Relaxed structures from a DFT study of an O vacancy near the interface of amorphous Al2O3 on amorphous InGa3Zn2O8

They can include metastable forms and reference structures, such as a clean host or a free molecule. Learned potentials proposed many of the starting structures, and made any amorphous part.

A periodic cell (Al52Ga30In10O157Zn20, charge +2), relaxed in HSE06:
269
Lattice="11 0 0 0 11 0 0 0 25.3497" pbc="T T T"
Ga 8.381 3.967 0.235
O 7.879 9.387 0.203
O 0.269 9.889 0.27
In 2.491 3.899 0.477
O 5.545 7.187 0.555
Zn 7.598 0.344 0.746
Zn 3.575 0.676 0.688
Ga 9.585 9.084 0.926
Ga 5.521 5.231 0.971
Ga 3.452 7.34 0.991
O 3.674 5.466 1.132
O 5.785 3.182 1.209
O 8.971 5.496 1.156
In 0 6.19 1.248
O 1.529 7.719 1.168
O 8.956 2.849 1.585
O 0.327 0.979 1.738
O 2.963 2.28 1.686
Zn 10.902 2.86 1.666
O 3.285 10.09 1.726
Zn 1.431 9.706 1.892
O 8.975 10.547 2.136
O 6.274 0.352 2.183
O 0.791 4.45 2.3
O 9.873 7.804 2.311
Ga 6.028 2.09 2.626
O 5.982 5.548 2.776
Zn 8.3 6.425 2.765
O 3.95 7.806 2.756
O 7.226 8.017 3.019
Ga 10.277 0.377 3.154
Zn 8.666 3.669 3.277
Ga 5.618 7.31 3.388
Ga 3.846 9.857 3.445
Ga 2.824 2.006 3.473
In 7.275 10.011 3.469
O 0.367 9.835 3.588
O 0.919 6.712 3.832
O 7.271 2.448 3.934
O 4.643 2.547 3.86
Zn 4.774 4.588 3.904
Ga 10.697 8.079 3.955
O 2.866 0.335 4.125
Ga 1.262 4.804 4.061
O 9.99 1.851 4.271
O 8.678 5.247 4.291
Zn 2.769 7.128 4.267
O 5.414 9.712 4.376
O 1.753 2.95 4.576
O 3.091 5.218 4.642
O 8.626 10.679 4.929
O 2.947 8.892 5.003
Zn 1.599 10.32 5.117
Ga 8.291 1.52 5.206
O 5.167 7.205 5.19
Ga 5.466 2.459 5.565
O 5.894 4.264 5.612
O 10.01 8.023 5.624
O 0.505 4.702 5.796
Zn 10.681 2.913 5.863
Ga 4.59 8.831 5.973
O 6.625 1.147 6.096
In 7.795 4.986 6.191
Zn 4.789 5.839 6.437
O 8.729 2.865 6.49
In 2.416 3.863 6.516
Zn 10.726 6.334 6.57
O 4.032 2.449 6.734
In 9.098 9.578 6.693
O 0.566 10.301 6.691
O 4.517 10.431 6.975
O 7.08 9.173 7.224
O 0.941 2.471 7.437
Ga 6.287 10.814 7.365
O 9.161 5.74 7.461
O 1.28 7.081 7.474
Zn 1.503 0.605 7.748
O 3.579 5.093 7.729
O 6.299 5.987 7.676
O 4.202 8.037 7.778
Ga 0.831 8.771 7.79
O 8.846 0.266 8.067
Ga 4.431 1.926 8.441
In 8.027 2.211 8.468
O 10.09 8.9 8.503
O 6.112 1.165 8.683
Zn 2.839 6.704 8.665
Ga 3.847 9.781 8.655
In 6.162 7.823 8.767
O 3.137 0.746 8.883
O 2.027 9.534 8.906
Ga 5.469 4.827 8.978
O 7.13 3.976 9.121
Ga 0.361 2.732 9.206
Zn 8.783 5.105 9.216
O 9.64 3.209 9.513
O 4.485 3.305 9.646
O 5.457 9.696 9.619
O 0.24 0.876 9.708
O 1.596 3.956 9.825
Ga 9.593 10.914 9.761
Ga 9.465 7.921 9.923
O 4.867 6.298 9.975
O 7.74 7.364 10.013
Zn 1.91 0.066 10.354
O 10.007 6.237 10.38
Zn 6.292 0.229 10.541
O 8.218 0.988 10.559
O 2.045 6.936 10.584
Ga 3.071 3.364 10.811
O 9.768 9.472 11.013
In 0.714 5.42 11.135
O 2.943 9.819 11.342
O 2.452 1.778 11.544
In 9.135 2.571 11.632
Zn 7.863 6.302 11.736
Ga 4.472 6.346 11.764
Ga 2.166 8.284 11.849
O 10.968 3.539 11.963
O 3.549 4.675 12.033
O 5.345 0.979 12.072
O 8.249 4.45 12.185
Zn 3.681 0.158 12.51
O 6.099 6.844 12.478
Ga 1.101 1.564 12.831
O 10.316 1.118 12.86
O 3.493 7.481 12.913
Ga 9.844 9.089 12.854
O 8.512 7.801 13.038
O 0.627 8.328 12.997
O 0.625 5.644 13.275
Ga 6.204 1.801 13.425
O 1.998 0.095 13.543
O 8.048 2.102 13.642
O 6.001 3.621 13.644
Ga 6.749 8.237 13.556
Al 0.047 4.054 13.659
Zn 4.132 4.096 13.741
Al 7.836 4.015 13.83
O 6.608 10.024 13.825
O 1.273 2.873 14.086
Al 0.702 7.057 14.263
O 9.727 10.028 14.444
Ga 9.481 0.957 14.592
O 9.583 4.038 14.639
Al 3.728 7.507 14.709
O 7.533 5.419 14.991
O 4.158 5.712 14.953
O 5.536 1.315 15.139
O 5.767 7.593 15.08
O 3.4 9.276 15.103
Al 2.048 10.477 15.158
O 2.099 6.823 15.264
O 10.352 7.293 15.346
Al 6.535 10.809 15.37
O 3.29 3.424 15.485
Al 5.783 5.827 15.609
Al 1.517 2.519 15.842
Al 8.798 6.545 15.79
O 8.115 0.431 15.925
O 10.593 1.916 15.943
Al 2.574 5.147 15.86
Al 9.987 9.01 15.931
O 2.349 0.958 16.06
Al 4.79 2.665 16.135
O 0.718 9.668 16.064
O 0.895 4.296 16.162
O 8.296 8.226 16.16
Al 9.986 3.611 16.4
O 5.781 4.101 16.389
O 5.831 9.757 16.575
Al 4.152 9.34 16.716
Al 7.403 4.567 16.872
Al 6.623 8.105 16.873
O 8.193 2.998 16.984
O 9.108 5.257 17.05
O 6.722 6.28 17.115
O 4.232 7.661 17.123
Al 8.091 1.31 17.457
O 2.758 5.325 17.606
O 4.393 1.983 17.669
O 3.022 10.205 17.65
O 1.673 2.539 17.814
Al 1.266 9.639 17.775
Al 2.806 1.031 17.923
O 10.467 3.517 18.227
Al 1.319 4.359 18.21
Al 3.009 6.982 18.164
O 10.3 9.108 18.163
O 6.649 0.722 18.292
O 1.567 7.995 18.272
O 9.485 0.879 18.465
Al 0.067 1.829 18.531
O 6.981 8.605 18.546
O 1.008 0.202 18.602
O 0.307 5.829 18.56
Al 9.744 5.129 18.888
Al 10.911 7.512 18.984
Al 5.255 1.652 19.194
O 9.066 6.82 19.242
Al 6.505 10.207 19.345
Al 9.602 10.325 19.331
O 3.539 0.948 19.674
Al 7.489 7.387 19.72
O 3.596 6.769 19.81
O 4.94 9.385 19.819
O 1.906 4.276 20.045
O 6.11 6.265 19.989
O 6.149 3.077 20.081
O 8.089 10.177 20.206
O 0.561 1.887 20.258
Al 1.084 0.15 20.486
O 5.887 0.602 20.588
O 9.77 4.682 20.602
Al 4.987 7.746 20.61
O 2.213 9.74 20.598
O 0.297 7.516 20.696
Al 3.857 10.486 20.688
Al 5.981 4.718 20.798
Al 2.947 5.49 20.82
O 10.544 10.322 20.782
Al 1.353 3.054 21.232
O 6.827 8.217 21.259
O 4.317 4.552 21.448
Al 6.692 1.933 21.458
Al 0.114 5.842 21.526
Al 1.837 8.169 21.565
O 1.876 6.274 21.95
O 3.756 8.218 21.88
Al 7.794 9.58 21.857
O 8.351 2.357 21.996
O 7.25 4.869 22.071
Al 8.965 4.232 22.152
O 1.109 0.388 22.272
O 2.695 2.462 22.291
O 0.416 4.022 22.352
O 4.022 10.974 22.461
Al 10.743 10.184 22.607
Al 4.14 3.352 22.742
O 9.801 6.055 22.687
O 9.234 9.055 22.715
O 7.196 0.037 22.818
O 5.686 2.494 22.816
O 0.937 8.838 23.044
Al 2.56 0.816 23.058
O 5.141 6.39 23.209
Al 8.514 1.319 23.455
Al 6.691 5.779 23.498
Al 4.31 7.865 23.494
Al 5.474 10.839 23.513
Al 9.345 7.476 23.553
O 10.028 0.469 23.858
O 9.316 3.828 23.951
O 5.55 9.118 23.959
Al 0.086 3.959 24.067
O 7.681 7.127 24.054
O 4.092 3.468 24.473
O 2.984 8.011 24.621
O 2.144 0.533 24.701
O 7.564 1.883 24.836
Al 5.764 2.587 24.795
Al 1.143 8.388 24.788
O 5.147 0.865 24.885
O 6.691 4.601 24.858
O 0.971 5.147 24.991
O 10.37 7.688 24.971
Al 6.674 8.228 25.043
O 0.546 2.58 25.055
Al 0.436 0.745 25.232

A periodic cell (Al52Ga30In10O157Zn20, charge +2), relaxed in HSE06:
269
Lattice="11 0 0 0 11 0 0 0 25.3497" pbc="T T T"
Ga 8.359 3.95 0.233
O 7.852 9.39 0.218
O 0.247 9.887 0.27
In 2.477 3.903 0.479
O 5.539 7.181 0.622
Zn 7.567 0.343 0.742
Zn 3.563 0.68 0.687
Ga 9.561 9.085 0.925
Ga 5.503 5.229 0.986
Ga 3.431 7.337 0.988
O 5.763 3.186 1.221
O 3.653 5.465 1.153
O 8.946 5.484 1.161
In 10.97 6.186 1.237
O 1.5 7.714 1.173
O 8.951 2.845 1.592
O 0.316 0.982 1.732
O 2.945 2.284 1.691
Zn 10.895 2.864 1.659
O 3.265 10.103 1.735
Zn 1.417 9.695 1.884
O 8.959 10.548 2.142
O 6.258 0.358 2.191
O 0.768 4.458 2.306
O 9.853 7.802 2.314
Ga 6.013 2.094 2.634
O 5.969 5.539 2.795
Zn 8.28 6.43 2.76
O 3.922 7.814 2.76
O 7.21 8.019 3.039
Ga 10.268 0.382 3.141
Zn 8.651 3.684 3.266
Ga 5.596 7.307 3.37
Ga 3.831 9.867 3.449
Ga 2.807 2.01 3.476
In 7.261 10.014 3.47
O 0.353 9.837 3.585
O 7.259 2.46 3.94
O 4.627 2.552 3.871
Zn 4.753 4.59 3.913
O 0.906 6.718 3.857
Ga 10.682 8.083 3.952
O 2.856 0.344 4.14
Ga 1.244 4.813 4.064
O 9.986 1.841 4.276
O 8.678 5.255 4.289
Zn 2.758 7.134 4.274
O 5.398 9.733 4.386
O 1.736 2.956 4.582
O 3.076 5.22 4.66
O 8.6 10.683 4.941
O 2.932 8.899 5.014
Zn 1.578 10.321 5.107
Ga 8.286 1.529 5.203
O 5.149 7.214 5.183
Ga 5.457 2.468 5.57
O 5.887 4.272 5.624
O 10.014 8.042 5.632
Zn 10.69 2.91 5.849
O 0.498 4.708 5.807
Ga 4.58 8.84 5.967
O 6.623 1.168 6.112
In 7.795 4.989 6.181
Zn 4.795 5.853 6.44
O 8.731 2.877 6.487
In 2.416 3.883 6.515
Zn 10.722 6.346 6.562
O 4.023 2.457 6.743
In 9.091 9.589 6.693
O 0.579 10.318 6.704
O 4.513 10.434 6.984
O 7.08 9.184 7.24
O 0.945 2.481 7.439
Ga 6.282 10.823 7.36
O 9.15 5.766 7.456
O 1.265 7.091 7.49
Zn 1.538 0.631 7.716
O 3.588 5.104 7.741
O 6.303 5.995 7.682
O 4.204 8.04 7.782
Ga 0.831 8.788 7.793
O 8.848 0.28 8.065
Ga 4.431 1.932 8.447
In 8.024 2.217 8.455
O 10.09 8.931 8.515
O 6.109 1.166 8.69
Zn 2.838 6.719 8.653
Ga 3.851 9.779 8.662
In 6.166 7.83 8.769
O 3.134 0.749 8.884
O 2.035 9.516 8.927
Ga 5.468 4.834 8.976
O 7.13 3.978 9.129
Ga 0.363 2.727 9.207
Zn 8.789 5.1 9.198
O 9.641 3.212 9.508
O 5.453 9.694 9.637
O 0.237 0.881 9.726
O 4.489 3.309 9.655
O 1.604 3.95 9.827
Ga 9.596 10.914 9.753
Ga 9.469 7.929 9.92
O 4.897 6.304 9.99
O 7.74 7.394 10.033
Zn 1.903 0.055 10.341
O 10.01 6.242 10.362
Zn 6.298 0.23 10.539
O 8.219 0.985 10.562
O 2.073 6.929 10.588
Ga 3.079 3.366 10.82
O 9.771 9.475 11.022
In 0.716 5.42 11.105
O 2.955 9.831 11.348
O 2.461 1.777 11.55
In 9.133 2.572 11.623
Zn 7.859 6.307 11.718
Ga 4.479 6.353 11.768
Ga 2.186 8.29 11.837
O 10.97 3.524 11.945
O 3.567 4.679 12.043
O 5.349 1.009 12.065
O 8.261 4.471 12.192
Zn 3.68 0.188 12.499
O 6.104 6.844 12.508
Ga 1.103 1.558 12.828
O 10.316 1.115 12.864
O 3.495 7.478 12.93
Ga 9.861 9.089 12.853
O 0.644 8.328 12.979
O 8.544 7.78 13.057
O 0.629 5.634 13.239
Ga 6.203 1.866 13.392
O 2.002 0.095 13.549
Ga 6.782 8.231 13.547
O 8.05 2.124 13.633
Al 0.058 4.046 13.632
O 6.022 3.674 13.669
Al 7.851 4.037 13.835
Zn 4.159 4.15 13.757
O 6.613 10.014 13.804
O 1.291 2.877 14.077
Al 0.719 7.043 14.218
O 9.754 10.015 14.451
Ga 9.492 0.943 14.589
O 9.599 4.059 14.625
Al 3.677 7.501 14.729
O 4.199 5.751 14.993
O 5.542 1.374 15.11
O 7.528 5.41 15.083
O 3.407 9.264 15.103
O 2.086 6.787 15.248
O 5.911 7.586 15.158
Al 2.067 10.482 15.165
O 10.409 7.287 15.335
Al 6.519 10.871 15.308
O 3.316 3.448 15.481
Al 5.778 5.864 15.746
Al 1.538 2.511 15.833
Al 8.886 6.511 15.762
O 8.108 0.421 15.9
O 10.617 1.899 15.915
Al 2.575 5.139 15.873
Al 10.046 9.002 15.938
O 2.389 0.965 16.051
O 0.748 9.669 16.076
Al 4.804 2.694 16.153
O 0.912 4.276 16.165
O 8.372 8.196 16.155
Al 10.032 3.584 16.384
O 5.787 4.147 16.474
O 5.805 9.822 16.504
Al 6.684 8.26 16.724
Al 4.152 9.333 16.725
Al 7.473 4.506 16.824
O 8.212 2.94 16.957
O 9.17 5.198 16.999
O 4.216 7.628 17.061
O 6.823 6.287 17.302
Al 8.086 1.258 17.464
O 2.789 5.314 17.611
O 3.015 10.196 17.639
O 4.415 1.978 17.669
O 1.687 2.522 17.81
Al 1.274 9.625 17.799
Al 2.821 1.024 17.93
O 10.469 3.467 18.221
Al 1.378 4.323 18.24
Al 3.032 6.972 18.182
O 10.306 9.08 18.15
O 6.652 0.68 18.307
O 1.573 7.966 18.262
O 6.938 8.606 18.449
O 9.484 0.823 18.459
Al 0.067 1.79 18.537
O 1.014 0.196 18.602
O 0.354 5.776 18.583
Al 9.795 5.056 18.878
Al 7.354 6.992 18.963
Al 10.907 7.466 18.951
O 9.061 6.727 19.06
Al 5.266 1.629 19.206
Al 9.563 10.265 19.345
Al 6.476 10.155 19.391
O 3.542 0.943 19.667
O 4.859 9.381 19.706
O 3.648 6.76 19.811
O 1.959 4.243 20.045
O 6.159 6.272 20.024
O 6.144 3.06 20.102
O 8.059 10.089 20.212
O 0.558 1.887 20.259
Al 1.054 0.147 20.497
O 5.877 0.573 20.597
O 9.75 4.687 20.606
O 2.174 9.739 20.575
O 0.232 7.514 20.673
Al 5.015 7.821 20.668
Al 3.834 10.464 20.675
Al 5.985 4.708 20.823
Al 2.959 5.502 20.825
O 10.515 10.326 20.784
Al 1.358 3.05 21.238
Al 6.679 1.896 21.49
O 4.32 4.566 21.472
Al 0.076 5.849 21.526
O 6.442 8.463 21.53
Al 1.791 8.175 21.557
O 1.838 6.281 21.906
O 3.676 8.234 21.878
Al 7.701 9.562 21.882
O 8.337 2.368 22.003
O 7.221 4.872 22.111
Al 8.933 4.245 22.166
O 1.084 0.377 22.28
O 2.689 2.451 22.297
O 0.419 4.029 22.345
O 4.003 10.963 22.452
Al 10.691 10.177 22.609
O 9.774 6.051 22.7
O 9.176 9.056 22.718
O 7.174 0.085 22.836
O 5.67 2.499 22.826
Al 4.127 3.353 22.751
O 0.886 8.826 23.037
Al 2.543 0.802 23.057
O 5.08 6.401 23.282
Al 8.497 1.336 23.468
Al 6.641 5.796 23.519
Al 4.278 7.908 23.485
Al 5.45 10.832 23.521
Al 9.299 7.479 23.553
O 10.006 0.471 23.867
O 9.309 3.82 23.954
Al 0.077 3.958 24.06
O 7.642 7.133 24.078
O 5.463 9.152 24.085
O 4.072 3.476 24.481
O 2.945 8.007 24.622
O 2.131 0.525 24.702
Al 5.746 2.6 24.801
Al 1.112 8.383 24.784
O 5.13 0.882 24.885
O 7.553 1.909 24.856
O 6.666 4.6 24.869
O 0.954 5.148 24.989
O 10.335 7.688 24.972
O 0.54 2.581 25.05
Al 6.632 8.233 25.074
Al 0.422 0.743 25.227

A periodic cell (Al52Ga30In10O157Zn20, charge +1, net moment 1 μB), relaxed in HSE06:
269
Lattice="11 0 0 0 11 0 0 0 25.3497" pbc="T T T"
Ga 8.356 3.945 0.23
O 7.847 9.379 0.225
O 0.249 9.889 0.268
In 2.48 3.904 0.462
Zn 7.556 0.331 0.728
Zn 3.56 0.685 0.68
O 5.554 7.189 0.665
Ga 9.561 9.081 0.926
Ga 5.506 5.233 0.976
Ga 3.428 7.339 0.986
O 3.654 5.468 1.146
O 5.76 3.184 1.215
O 8.942 5.481 1.166
In 10.966 6.185 1.239
O 1.496 7.714 1.174
O 8.951 2.846 1.595
O 0.317 0.982 1.73
O 2.944 2.292 1.688
Zn 10.896 2.866 1.659
O 3.265 10.111 1.735
Zn 1.418 9.697 1.88
O 8.962 10.543 2.143
O 6.263 0.354 2.191
O 0.759 4.461 2.317
O 9.856 7.8 2.321
Ga 6.022 2.093 2.626
O 5.971 5.531 2.792
Zn 8.285 6.425 2.771
O 3.917 7.82 2.759
Ga 10.272 0.379 3.14
O 7.219 8.013 3.064
Zn 8.654 3.682 3.27
Ga 5.595 7.303 3.348
Ga 3.831 9.868 3.449
Ga 2.813 2.013 3.472
In 7.267 10.012 3.474
O 0.36 9.838 3.587
O 7.266 2.449 3.939
O 4.636 2.546 3.868
Zn 4.762 4.582 3.915
O 0.923 6.72 3.863
Ga 10.695 8.081 3.955
O 2.858 0.347 4.138
Ga 1.251 4.813 4.069
O 9.995 1.837 4.279
O 8.678 5.247 4.299
Zn 2.774 7.134 4.288
O 5.4 9.741 4.384
O 1.745 2.956 4.583
O 3.085 5.215 4.66
O 8.612 10.676 4.943
O 2.936 8.906 5.018
Zn 1.584 10.331 5.114
Ga 8.296 1.522 5.205
O 5.136 7.216 5.165
Ga 5.468 2.46 5.568
O 5.897 4.264 5.622
O 10.028 8.032 5.633
O 0.511 4.706 5.812
Zn 10.696 2.91 5.862
Ga 4.588 8.845 5.967
O 6.633 1.158 6.111
In 7.803 4.983 6.201
Zn 4.803 5.856 6.427
O 8.743 2.863 6.49
In 2.427 3.874 6.52
Zn 10.742 6.344 6.582
O 4.036 2.45 6.742
In 9.111 9.583 6.7
O 0.586 10.31 6.709
O 4.528 10.436 6.987
O 7.096 9.181 7.238
O 0.955 2.482 7.449
Ga 6.297 10.818 7.37
O 9.176 5.739 7.463
O 1.305 7.079 7.493
O 3.61 5.096 7.736
O 6.311 6.005 7.662
Zn 1.517 0.619 7.759
O 4.219 8.044 7.781
Ga 0.854 8.774 7.796
O 8.871 0.273 8.076
Ga 4.443 1.927 8.448
In 8.042 2.215 8.47
O 10.109 8.887 8.49
O 6.124 1.165 8.693
Zn 2.873 6.712 8.681
Ga 3.864 9.782 8.667
In 6.181 7.827 8.773
O 3.151 0.742 8.891
O 2.046 9.521 8.93
Ga 5.468 4.833 8.958
O 7.135 3.985 9.087
Ga 0.376 2.744 9.221
Zn 8.794 5.119 9.224
O 9.651 3.215 9.519
O 5.476 9.697 9.632
O 0.265 0.883 9.714
O 4.5 3.305 9.652
O 1.623 3.961 9.832
Ga 9.611 10.933 9.773
Ga 9.495 7.92 9.919
O 4.885 6.301 9.97
O 7.777 7.333 9.987
Zn 1.931 0.056 10.368
O 10.066 6.244 10.356
Zn 6.303 0.239 10.556
O 8.229 0.997 10.563
O 2.132 6.93 10.63
Ga 3.094 3.361 10.826
O 9.805 9.478 10.997
In 0.754 5.429 11.142
O 2.987 9.822 11.36
O 2.466 1.774 11.545
In 9.146 2.585 11.648
Zn 7.859 6.306 11.735
Ga 4.461 6.366 11.762
Ga 2.222 8.291 11.9
O 10.991 3.54 11.963
O 3.575 4.675 12.043
O 5.349 1.028 12.069
O 8.245 4.457 12.163
O 6.099 6.888 12.437
Zn 3.698 0.176 12.532
O 10.325 1.117 12.843
Ga 1.109 1.567 12.831
Ga 9.88 9.09 12.838
O 3.521 7.468 12.979
O 8.531 7.827 12.98
O 0.66 8.325 13.001
O 0.647 5.644 13.267
Ga 6.214 1.877 13.403
O 1.997 0.093 13.54
Ga 6.773 8.235 13.534
O 8.057 2.12 13.624
O 6.025 3.683 13.684
Al 0.079 4.054 13.663
Al 7.858 4.082 13.842
Zn 4.153 4.154 13.768
O 6.597 10.023 13.781
O 1.317 2.878 14.079
Al 0.742 7.046 14.265
O 9.753 10.025 14.421
Ga 9.482 0.949 14.576
O 9.593 4.036 14.602
O 7.549 5.586 14.836
Al 3.768 7.495 14.808
O 4.253 5.716 15.032
O 5.555 1.37 15.112
O 5.833 7.606 15.111
O 3.394 9.287 15.098
Al 2.044 10.48 15.161
O 2.129 6.778 15.265
O 10.381 7.285 15.327
Al 6.518 10.855 15.3
O 3.348 3.436 15.498
Al 5.922 5.791 15.639
Al 8.829 6.498 15.737
Al 1.517 2.516 15.844
O 8.112 0.377 15.897
O 10.602 1.898 15.893
Al 2.614 5.129 15.89
Al 10.006 9 15.909
O 2.359 0.963 16.051
O 8.331 8.216 16.11
O 0.717 9.666 16.066
Al 4.852 2.706 16.16
O 0.928 4.279 16.154
Al 9.932 3.563 16.374
O 5.892 4.13 16.477
O 5.786 9.825 16.499
Al 6.639 8.239 16.709
Al 4.124 9.369 16.724
O 8.211 2.88 16.93
O 9.109 5.181 16.94
O 4.163 7.665 17.035
O 6.797 6.359 17.221
Al 7.427 4.424 17.333
Al 8.084 1.221 17.457
O 2.764 5.317 17.631
O 4.415 1.977 17.664
O 2.981 10.206 17.65
O 1.664 2.521 17.814
Al 1.231 9.624 17.794
Al 2.801 1.033 17.923
O 10.44 3.463 18.205
Al 1.313 4.338 18.209
Al 3.001 6.987 18.163
O 10.291 9.089 18.153
O 6.642 0.663 18.311
O 1.535 7.963 18.254
O 6.919 8.598 18.44
O 9.47 0.811 18.474
Al 0.044 1.796 18.543
O 0.989 0.196 18.61
O 0.275 5.761 18.57
Al 9.682 5.046 18.882
Al 7.34 6.961 18.919
Al 10.866 7.453 18.942
O 9.055 6.78 19.056
Al 5.251 1.61 19.204
Al 6.471 10.136 19.378
Al 9.553 10.252 19.352
O 3.53 0.945 19.663
O 4.847 9.383 19.7
O 3.614 6.785 19.796
O 1.936 4.255 20.035
O 6.118 6.329 20.025
O 6.094 3.033 20.112
O 8.046 10.07 20.218
O 0.544 1.889 20.267
Al 1.042 0.148 20.497
O 5.864 0.556 20.604
O 9.778 4.706 20.629
O 2.169 9.745 20.586
O 0.23 7.515 20.666
Al 5.004 7.826 20.651
Al 3.83 10.47 20.671
Al 6.004 4.72 20.756
Al 2.95 5.507 20.799
O 10.502 10.328 20.794
Al 1.355 3.06 21.226
Al 6.66 1.893 21.484
O 4.335 4.595 21.452
Al 0.072 5.847 21.51
Al 1.784 8.166 21.544
O 6.395 8.483 21.578
O 1.835 6.275 21.901
O 3.667 8.219 21.878
Al 7.684 9.557 21.886
O 8.321 2.369 22
O 7.213 4.883 22.084
Al 8.927 4.249 22.156
O 1.077 0.379 22.286
O 2.7 2.457 22.277
O 0.433 4.019 22.358
O 3.996 10.959 22.457
Al 10.686 10.175 22.608
Al 4.133 3.374 22.727
O 9.789 6.051 22.716
O 9.165 9.056 22.725
O 7.17 0.082 22.847
O 5.667 2.501 22.831
Al 2.541 0.814 23.047
O 0.877 8.821 23.036
O 5.065 6.393 23.356
Al 8.489 1.337 23.463
Al 6.636 5.791 23.504
Al 4.273 7.911 23.48
Al 5.444 10.825 23.52
Al 9.298 7.479 23.554
O 9.998 0.473 23.871
O 9.301 3.819 23.95
Al 0.07 3.964 24.058
O 7.638 7.126 24.076
O 5.448 9.153 24.109
O 4.067 3.48 24.465
O 2.942 8.016 24.626
O 2.129 0.542 24.697
Al 5.741 2.6 24.789
Al 1.109 8.383 24.78
O 5.132 0.88 24.886
O 7.552 1.909 24.857
O 6.668 4.597 24.862
O 0.949 5.149 24.997
O 10.327 7.691 24.98
O 0.531 2.588 25.055
Al 6.627 8.223 25.073
Al 0.418 0.748 25.22
